Relaxed structures from a DFT study of Pd on Cu's site at the 1/2⟨110⟩ 60° dislocation in Cu (Fm-3m)

They can include metastable forms and reference structures, such as a clean host or a free molecule. Learned potentials proposed many of the starting structures, and made any amorphous part.

The defect in the dipole's cell (Cu629Pd), relaxed in PBEsol with the first 423 atoms held:
630
Lattice="38.3183 0 -0.6299 1.134 24.7042 0.6525 0 0 7.559" pbc="T T T"
Cu 37.302 9.267 -0.253
Cu 34.447 11.239 -0.177
Cu 31.819 0.883 -0.057
Cu 25.798 4.902 -0.086
Cu 21.376 4.965 -0.121
Cu 16.905 5.121 -0.135
Cu 22.924 6.986 -0.073
Cu 27.272 6.958 -0.053
Cu 31.613 7.018 -0.056
Cu 18.603 7.118 -0.092
Cu 35.933 7.139 -0.117
Cu 33.022 9.123 -0.106
Cu 30.176 11.139 -0.064
Cu 36.321 1.027 0.007
Cu 33.232 2.956 -0.027
Cu 37.722 3.107 0.033
Cu 30.205 4.933 -0.049
Cu 34.618 5.036 -0.019
Cu 24.434 9.028 -0.037
Cu 28.729 9.04 -0.048
Cu 20.152 9.137 -0.045
Cu 1.882 7.311 0.271
Cu 34.638 21.572 0.59
Cu 36.044 23.65 0.636
Cu 2.519 1.179 0.718
Cu 0.779 5.183 0.729
Cu 37.773 19.651 0.664
Cu 39.147 21.733 0.676
Cu 3.948 3.23 0.837
Cu 36.519 17.538 0.844
Cu 7.054 1.239 0.867
Cu 38.01 13.446 0.908
Cu 11.574 1.232 0.953
Cu 8.514 3.272 1.002
Cu 5.376 5.264 1.049
Cu 36.582 11.314 0.997
Cu 35.155 15.408 1.004
Cu 13.071 3.241 1.051
Cu 19.151 5.034 1.129
Cu 14.624 5.216 1.125
Cu 9.965 5.306 1.124
Cu 38.073 7.225 1.056
Cu 35.164 9.186 1.094
Cu 33.741 13.292 1.095
Cu 34.068 0.947 1.237
Cu 31.001 2.902 1.207
Cu 23.59 4.921 1.154
Cu 28.002 4.907 1.194
Cu 32.408 4.977 1.225
Cu 20.756 7.04 1.176
Cu 25.098 6.959 1.198
Cu 29.444 6.98 1.209
Cu 33.777 7.071 1.185
Cu 16.478 7.215 1.163
Cu 8.213 7.37 1.197
Cu 12.332 7.409 1.169
Cu 26.582 9.021 1.222
Cu 22.288 9.067 1.22
Cu 30.876 9.075 1.191
Cu 18.027 9.23 1.212
Cu 13.807 9.441 1.219
Cu 9.595 9.493 1.25
Cu 32.311 11.181 1.15
Cu 35.471 3.026 1.258
Cu 36.843 5.107 1.274
Cu 5.38 9.435 1.33
Cu 6.79 11.538 1.327
Cu 15.279 11.455 1.26
Cu 11.032 11.574 1.276
Cu 8.23 13.638 1.325
Cu 12.496 13.624 1.302
Cu 9.696 15.72 1.333
Cu 13.987 15.659 1.337
Cu 6.839 17.767 1.347
Cu 3.883 19.775 1.335
Cu 2.234 23.81 1.326
Cu 4.005 7.338 1.35
Cu 2.533 11.462 1.442
Cu 3.964 13.57 1.393
Cu 1.111 15.571 1.445
Cu 5.401 15.675 1.358
Cu 2.503 17.683 1.365
Cu 11.186 17.778 1.36
Cu 8.288 19.837 1.367
Cu 12.703 19.811 1.406
Cu 5.296 21.849 1.355
Cu 9.753 21.882 1.421
Cu 6.732 23.905 1.412
Cu 1.119 9.351 1.524
Cu 14.21 21.822 1.469
Cu 11.227 23.913 1.505
Cu 0.26 1.11 1.93
Cu 35.528 19.575 1.856
Cu 36.899 21.653 1.904
Cu 33.785 23.576 1.852
Cu 38.3 23.733 1.927
Cu 1.669 3.186 1.986
Cu 38.663 17.619 2.031
Cu 4.785 1.219 2.052
Cu 9.318 1.248 2.18
Cu 13.827 1.177 2.232
Cu 6.231 3.251 2.2
Cu 3.078 5.236 2.17
Cu 38.716 11.397 2.162
Cu 37.29 15.494 2.156
Cu 34.39 17.446 2.242
Cu 15.343 3.156 2.32
Cu 10.794 3.279 2.294
Cu 37.302 9.267 2.267
Cu 34.447 11.239 2.343
Cu 35.876 13.363 2.262
Cu 25.798 4.902 2.434
Cu 21.376 4.965 2.399
Cu 16.905 5.121 2.384
Cu 7.662 5.286 2.365
Cu 12.299 5.29 2.387
Cu 22.924 6.986 2.447
Cu 18.603 7.118 2.427
Cu 35.933 7.139 2.403
Cu 14.389 7.326 2.424
Cu 10.282 7.41 2.438
Cu 33.022 9.123 2.414
Cu 31.819 0.883 2.463
Cu 36.321 1.027 2.526
Cu 33.232 2.956 2.492
Cu 30.205 4.933 2.47
Cu 34.618 5.036 2.501
Cu 27.272 6.958 2.466
Cu 31.613 7.018 2.463
Cu 6.117 7.343 2.503
Cu 24.434 9.028 2.483
Cu 28.729 9.04 2.472
Cu 20.152 9.137 2.475
Cu 15.915 9.339 2.473
Cu 7.49 9.461 2.54
Cu 11.7 9.499 2.49
Cu 30.176 11.139 2.456
Cu 17.398 11.351 2.517
Cu 13.156 11.537 2.525
Cu 37.722 3.107 2.552
Cu 4.665 11.505 2.634
Cu 8.911 11.566 2.556
Cu 6.098 13.609 2.611
Cu 10.362 13.648 2.569
Cu 14.627 13.561 2.56
Cu 7.548 15.706 2.6
Cu 11.843 15.705 2.593
Cu 4.669 17.732 2.61
Cu 13.359 17.744 2.632
Cu 9.011 17.784 2.611
Cu 1.675 19.72 2.579
Cu 6.086 19.815 2.609
Cu 10.493 19.836 2.647
Cu 3.066 21.799 2.589
Cu 7.524 21.876 2.647
Cu 4.482 23.87 2.623
Cu 3.256 9.406 2.669
Cu 1.828 13.517 2.715
Cu 3.254 15.63 2.651
Cu 11.98 21.866 2.709
Cu 8.982 23.918 2.724
Cu 1.882 7.311 2.79
Cu 13.468 23.881 2.791
Cu 34.638 21.572 3.11
Cu 2.519 1.179 3.238
Cu 0.779 5.183 3.249
Cu 37.773 19.651 3.183
Cu 39.147 21.733 3.195
Cu 36.044 23.65 3.156
Cu 7.054 1.239 3.387
Cu 3.948 3.23 3.357
Cu 38.01 13.446 3.427
Cu 36.519 17.538 3.364
Cu 11.574 1.232 3.472
Cu 8.514 3.272 3.521
Cu 36.582 11.314 3.517
Cu 35.155 15.408 3.524
Cu 13.071 3.241 3.571
Cu 19.151 5.034 3.649
Cu 14.624 5.216 3.644
Cu 5.376 5.264 3.569
Cu 9.965 5.306 3.644
Cu 38.073 7.225 3.576
Cu 35.164 9.186 3.614
Cu 33.741 13.292 3.615
Cu 31.001 2.902 3.727
Cu 23.59 4.921 3.674
Cu 28.002 4.907 3.713
Cu 32.408 4.977 3.744
Cu 20.756 7.04 3.696
Cu 25.098 6.959 3.718
Cu 29.444 6.98 3.729
Cu 33.777 7.071 3.705
Cu 16.478 7.215 3.683
Cu 8.213 7.37 3.717
Cu 12.332 7.409 3.689
Cu 26.582 9.021 3.741
Cu 22.288 9.067 3.739
Cu 30.876 9.075 3.711
Cu 18.027 9.23 3.732
Cu 13.807 9.441 3.739
Cu 32.311 11.181 3.669
Cu 34.068 0.947 3.757
Cu 35.471 3.026 3.777
Cu 36.843 5.107 3.793
Cu 5.38 9.435 3.849
Cu 9.595 9.493 3.769
Cu 6.79 11.538 3.847
Cu 15.279 11.455 3.779
Cu 11.032 11.574 3.796
Cu 8.23 13.638 3.844
Cu 12.496 13.624 3.822
Cu 2.234 23.81 3.846
Cu 4.005 7.338 3.87
Cu 3.964 13.57 3.913
Cu 5.401 15.675 3.878
Cu 9.696 15.72 3.853
Cu 13.987 15.659 3.857
Cu 2.503 17.683 3.885
Cu 6.839 17.767 3.866
Cu 11.186 17.778 3.88
Cu 3.883 19.775 3.854
Cu 8.288 19.837 3.887
Cu 12.703 19.811 3.925
Cu 5.296 21.849 3.875
Cu 9.753 21.882 3.941
Cu 6.732 23.905 3.932
Cu 1.119 9.351 4.043
Cu 2.533 11.462 3.961
Cu 1.111 15.571 3.965
Cu 14.21 21.822 3.989
Cu 11.227 23.913 4.024
Cu 0.26 1.11 4.449
Cu 35.528 19.575 4.376
Cu 36.899 21.653 4.424
Cu 33.785 23.576 4.372
Cu 38.3 23.733 4.447
Cu 1.669 3.186 4.505
Cu 38.663 17.619 4.55
Cu 4.785 1.219 4.571
Cu 9.318 1.248 4.7
Cu 6.231 3.251 4.719
Cu 3.078 5.236 4.69
Cu 38.716 11.397 4.681
Cu 37.29 15.494 4.676
Cu 13.827 1.177 4.751
Cu 15.343 3.156 4.84
Cu 10.794 3.279 4.814
Cu 37.302 9.267 4.786
Cu 35.876 13.363 4.781
Cu 34.39 17.446 4.762
Cu 21.376 4.965 4.919
Cu 16.905 5.121 4.904
Cu 7.662 5.286 4.885
Cu 12.299 5.29 4.907
Cu 18.603 7.118 4.947
Cu 35.933 7.139 4.922
Cu 14.389 7.326 4.943
Cu 33.022 9.123 4.934
Cu 34.447 11.239 4.862
Cu 31.819 0.883 4.982
Cu 36.321 1.027 5.046
Cu 33.232 2.956 5.012
Cu 25.798 4.902 4.953
Cu 30.205 4.933 4.99
Cu 34.618 5.036 5.02
Cu 22.924 6.986 4.966
Cu 27.272 6.958 4.986
Cu 31.613 7.018 4.983
Cu 6.117 7.343 5.022
Cu 10.282 7.41 4.958
Cu 24.434 9.028 5.003
Cu 28.729 9.04 4.992
Cu 20.152 9.137 4.994
Cu 15.915 9.339 4.992
Cu 11.7 9.499 5.01
Cu 30.176 11.139 4.975
Cu 17.398 11.351 5.037
Cu 13.156 11.537 5.045
Cu 37.722 3.107 5.072
Cu 7.49 9.461 5.06
Cu 8.911 11.566 5.076
Cu 6.098 13.609 5.131
Cu 10.362 13.648 5.089
Cu 14.627 13.561 5.08
Cu 7.548 15.706 5.12
Cu 11.843 15.705 5.113
Cu 4.669 17.732 5.129
Cu 9.011 17.784 5.13
Cu 1.675 19.72 5.099
Cu 6.086 19.815 5.129
Cu 3.066 21.799 5.109
Cu 4.482 23.87 5.142
Cu 3.256 9.406 5.188
Cu 4.665 11.505 5.153
Cu 1.828 13.517 5.234
Cu 3.254 15.63 5.17
Cu 13.359 17.744 5.151
Cu 10.493 19.836 5.167
Cu 7.524 21.876 5.167
Cu 11.98 21.866 5.229
Cu 8.982 23.918 5.244
Cu 1.882 7.311 5.31
Cu 13.468 23.881 5.311
Cu 34.638 21.571 5.63
Cu 37.773 19.651 5.703
Cu 39.147 21.733 5.715
Cu 36.044 23.65 5.675
Cu 2.519 1.179 5.758
Cu 0.779 5.183 5.768
Cu 7.054 1.239 5.907
Cu 3.948 3.23 5.877
Cu 38.01 13.446 5.947
Cu 36.519 17.538 5.883
Cu 11.574 1.232 5.992
Cu 8.514 3.272 6.041
Cu 36.582 11.314 6.036
Cu 35.155 15.408 6.043
Cu 13.071 3.241 6.09
Cu 5.376 5.264 6.088
Cu 38.073 7.225 6.096
Cu 35.164 9.186 6.133
Cu 33.741 13.292 6.134
Cu 31.001 2.902 6.247
Cu 23.59 4.921 6.194
Cu 28.002 4.907 6.233
Cu 19.151 5.034 6.168
Cu 14.624 5.216 6.164
Cu 9.965 5.306 6.164
Cu 20.756 7.04 6.215
Cu 25.098 6.959 6.237
Cu 29.444 6.98 6.249
Cu 33.777 7.071 6.224
Cu 16.478 7.215 6.202
Cu 8.213 7.37 6.236
Cu 12.332 7.409 6.209
Cu 30.876 9.075 6.231
Cu 32.311 11.181 6.189
Cu 34.068 0.947 6.277
Cu 35.471 3.026 6.297
Cu 32.408 4.977 6.264
Cu 36.843 5.107 6.313
Cu 26.582 9.021 6.261
Cu 22.288 9.067 6.259
Cu 18.027 9.23 6.251
Cu 13.807 9.441 6.258
Cu 9.595 9.493 6.289
Cu 15.279 11.455 6.299
Cu 11.032 11.574 6.316
Cu 12.496 13.624 6.342
Cu 4.005 7.338 6.389
Cu 5.38 9.435 6.369
Cu 6.79 11.538 6.367
Cu 3.964 13.57 6.433
Cu 8.23 13.638 6.364
Cu 5.401 15.675 6.397
Cu 9.696 15.72 6.373
Cu 13.987 15.659 6.377
Cu 2.503 17.683 6.404
Cu 6.839 17.767 6.386
Cu 11.186 17.778 6.4
Cu 3.883 19.775 6.374
Cu 8.288 19.837 6.406
Cu 12.703 19.811 6.445
Cu 5.296 21.849 6.395
Cu 2.234 23.81 6.365
Cu 2.533 11.462 6.481
Cu 1.111 15.571 6.484
Cu 14.21 21.822 6.509
Cu 9.753 21.882 6.461
Cu 6.732 23.905 6.452
Cu 11.227 23.913 6.544
Cu 1.119 9.351 6.563
Cu 35.528 19.575 6.895
Cu 36.899 21.653 6.944
Cu 33.785 23.576 6.892
Cu 0.26 1.11 6.969
Cu 1.669 3.186 7.025
Cu 38.3 23.733 6.966
Cu 4.785 1.219 7.091
Cu 38.663 17.619 7.07
Cu 9.318 1.248 7.22
Cu 6.231 3.251 7.239
Cu 3.078 5.236 7.209
Cu 38.716 11.397 7.201
Cu 37.29 15.494 7.196
Cu 13.827 1.177 7.271
Cu 10.794 3.279 7.334
Cu 35.876 13.363 7.301
Cu 34.39 17.446 7.281
Cu 15.343 3.156 7.359
Cu 7.662 5.286 7.405
Cu 12.299 5.29 7.426
Cu 6.117 7.343 7.542
Cu 14.389 7.326 7.463
Cu 10.282 7.41 7.478
Cu 15.915 9.339 7.512
Cu 11.7 9.499 7.53
Cu 7.49 9.461 7.58
Cu 17.398 11.351 7.556
Cu 13.156 11.537 7.565
Cu 8.911 11.566 7.595
Cu 10.362 13.648 7.61
Cu 14.627 13.561 7.599
Cu 7.548 15.706 7.64
Cu 11.843 15.705 7.633
Cu 4.669 17.732 7.649
Cu 1.675 19.72 7.619
Cu 6.086 19.815 7.648
Cu 3.066 21.799 7.628
Cu 3.256 9.406 7.708
Cu 4.665 11.505 7.673
Cu 6.098 13.609 7.651
Cu 3.254 15.63 7.69
Cu 13.359 17.744 7.671
Cu 9.011 17.784 7.651
Cu 10.493 19.836 7.686
Cu 7.524 21.876 7.688
Cu 11.98 21.866 7.75
Cu 4.482 23.87 7.662
Cu 1.828 13.517 7.754
Cu 8.982 23.918 7.763
Cu 13.468 23.881 7.83
Cu 18.336 0.996 -0.264
Cu 27.323 0.828 -0.154
Cu 22.832 0.851 -0.229
Cu 19.851 2.972 -0.184
Cu 24.317 2.869 -0.146
Cu 28.774 2.87 -0.082
Cu 31.609 13.243 -0.092
Cu 25.914 11.086 -0.016
Cu 21.644 11.158 -0.005
Cu 23.115 13.18 0.028
Cu 27.362 13.178 -0.006
Cu 28.78 15.286 0.006
Cu 30.156 17.399 0.033
Cu 24.574 15.21 0.062
Cu 25.976 17.339 0.113
Cu 21.887 17.403 0.13
Pd 24.023 19.422 0.164
Cu 28.667 19.462 0.202
Cu 25.545 21.492 0.271
Cu 22.47 23.556 0.327
Cu 33.242 19.515 0.438
Cu 30.085 21.497 0.381
Cu 26.996 23.504 0.391
Cu 31.524 23.53 0.526
Cu 20.587 0.911 1.01
Cu 16.081 1.091 0.985
Cu 25.074 0.825 1.062
Cu 22.088 2.906 1.092
Cu 26.545 2.858 1.144
Cu 17.603 3.06 1.066
Cu 29.571 0.844 1.158
Cu 28.045 11.107 1.226
Cu 29.482 13.21 1.219
Cu 30.893 15.311 1.21
Cu 32.267 17.403 1.166
Cu 23.778 11.101 1.253
Cu 19.517 11.247 1.256
Cu 25.243 13.15 1.276
Cu 20.989 13.26 1.295
Cu 16.752 13.47 1.3
Cu 22.457 15.266 1.335
Cu 26.675 15.254 1.299
Cu 18.244 15.488 1.344
Cu 28.055 17.379 1.349
Cu 23.933 17.248 1.403
Cu 19.796 17.505 1.392
Cu 15.525 17.683 1.383
Cu 26.385 19.444 1.439
Cu 21.645 19.514 1.439
Cu 17.138 19.688 1.429
Cu 30.942 19.483 1.534
Cu 23.22 21.504 1.522
Cu 18.692 21.664 1.49
Cu 15.711 23.817 1.549
Cu 27.807 21.481 1.572
Cu 24.729 23.504 1.612
Cu 20.215 23.635 1.571
Cu 29.257 23.51 1.71
Cu 32.363 21.517 1.752
Cu 22.831 0.848 2.292
Cu 18.336 0.997 2.255
Cu 19.85 2.974 2.335
Cu 27.317 0.822 2.366
Cu 24.317 2.868 2.374
Cu 28.772 2.868 2.438
Cu 31.609 13.243 2.428
Cu 33.02 15.344 2.382
Cu 25.914 11.086 2.504
Cu 21.644 11.159 2.515
Cu 23.115 13.179 2.549
Cu 27.362 13.179 2.513
Cu 28.78 15.287 2.525
Cu 18.872 13.367 2.558
Cu 24.576 15.206 2.586
Cu 20.354 15.381 2.601
Cu 16.122 15.583 2.602
Cu 25.984 17.339 2.632
Cu 21.877 17.396 2.65
Cu 30.155 17.4 2.553
Cu 17.674 17.602 2.65
Cu 24.001 19.42 2.717
Cu 28.654 19.461 2.721
Cu 19.383 19.601 2.692
Cu 14.916 19.76 2.68
Cu 16.445 21.752 2.742
Cu 25.504 21.449 2.787
Cu 20.948 21.572 2.758
Cu 22.47 23.551 2.848
Cu 17.96 23.73 2.82
Cu 30.08 21.495 2.902
Cu 26.982 23.489 2.909
Cu 33.241 19.515 2.958
Cu 31.522 23.529 3.046
Cu 20.585 0.913 3.528
Cu 16.082 1.091 3.505
Cu 25.071 0.82 3.581
Cu 22.088 2.907 3.611
Cu 17.603 3.06 3.586
Cu 29.568 0.841 3.678
Cu 26.543 2.856 3.664
Cu 28.045 11.108 3.746
Cu 29.482 13.209 3.739
Cu 30.893 15.31 3.73
Cu 32.268 17.403 3.686
Cu 23.778 11.1 3.772
Cu 19.518 11.248 3.776
Cu 25.244 13.148 3.797
Cu 20.991 13.264 3.814
Cu 16.753 13.471 3.82
Cu 26.677 15.252 3.819
Cu 22.461 15.275 3.854
Cu 18.244 15.488 3.864
Cu 23.933 17.289 3.901
Cu 28.056 17.379 3.87
Cu 19.795 17.505 3.912
Cu 15.524 17.683 3.902
Cu 21.662 19.509 3.95
Cu 17.141 19.688 3.949
Cu 26.352 19.435 3.953
Cu 23.224 21.482 4.027
Cu 18.688 21.665 4.01
Cu 30.938 19.482 4.052
Cu 27.789 21.469 4.091
Cu 24.724 23.493 4.131
Cu 20.212 23.638 4.09
Cu 15.711 23.817 4.068
Cu 29.248 23.503 4.229
Cu 32.364 21.517 4.271
Cu 22.831 0.851 4.809
Cu 18.336 0.996 4.776
Cu 27.317 0.821 4.885
Cu 24.317 2.869 4.893
Cu 19.851 2.973 4.855
Cu 31.608 13.243 4.948
Cu 33.019 15.344 4.901
Cu 28.772 2.868 4.957
Cu 25.914 11.085 5.024
Cu 21.644 11.16 5.034
Cu 27.362 13.179 5.034
Cu 28.78 15.286 5.045
Cu 23.115 13.181 5.067
Cu 18.872 13.367 5.078
Cu 24.575 15.211 5.098
Cu 20.355 15.38 5.121
Cu 16.122 15.584 5.122
Cu 30.155 17.399 5.072
Cu 25.985 17.335 5.15
Cu 21.878 17.397 5.17
Cu 17.674 17.602 5.169
Cu 24.005 19.415 5.172
Cu 28.658 19.46 5.239
Cu 19.384 19.602 5.212
Cu 14.916 19.76 5.2
Cu 25.5 21.445 5.312
Cu 20.947 21.574 5.272
Cu 16.445 21.752 5.262
Cu 17.96 23.73 5.34
Cu 30.082 21.494 5.419
Cu 26.979 23.487 5.43
Cu 22.467 23.559 5.361
Cu 33.241 19.514 5.476
Cu 31.523 23.529 5.565
Cu 20.586 0.912 6.049
Cu 16.082 1.091 6.024
Cu 25.073 0.826 6.101
Cu 22.088 2.906 6.13
Cu 17.603 3.06 6.106
Cu 29.571 0.843 6.197
Cu 26.544 2.858 6.183
Cu 30.892 15.31 6.25
Cu 32.267 17.402 6.205
Cu 23.778 11.102 6.291
Cu 28.045 11.108 6.265
Cu 19.517 11.247 6.295
Cu 25.243 13.151 6.316
Cu 29.482 13.21 6.259
Cu 20.99 13.261 6.334
Cu 16.752 13.47 6.339
Cu 26.675 15.253 6.34
Cu 22.458 15.267 6.372
Cu 18.244 15.488 6.384
Cu 23.934 17.256 6.4
Cu 28.056 17.377 6.39
Cu 19.796 17.505 6.432
Cu 15.525 17.683 6.422
Cu 26.392 19.438 6.466
Cu 21.646 19.515 6.462
Cu 17.139 19.688 6.468
Cu 23.213 21.519 6.529
Cu 18.692 21.665 6.53
Cu 30.943 19.482 6.572
Cu 27.808 21.478 6.608
Cu 24.727 23.506 6.648
Cu 20.215 23.636 6.611
Cu 15.711 23.817 6.588
Cu 29.257 23.509 6.748
Cu 32.364 21.517 6.79
Cu 33.019 15.344 7.421
Cu 18.872 13.368 7.598
Cu 20.357 15.384 7.641
Cu 16.122 15.583 7.641
Cu 17.674 17.602 7.689
Cu 19.381 19.602 7.731
Cu 14.915 19.76 7.719
Cu 20.953 21.572 7.795
Cu 16.445 21.753 7.782
Cu 17.96 23.73 7.86
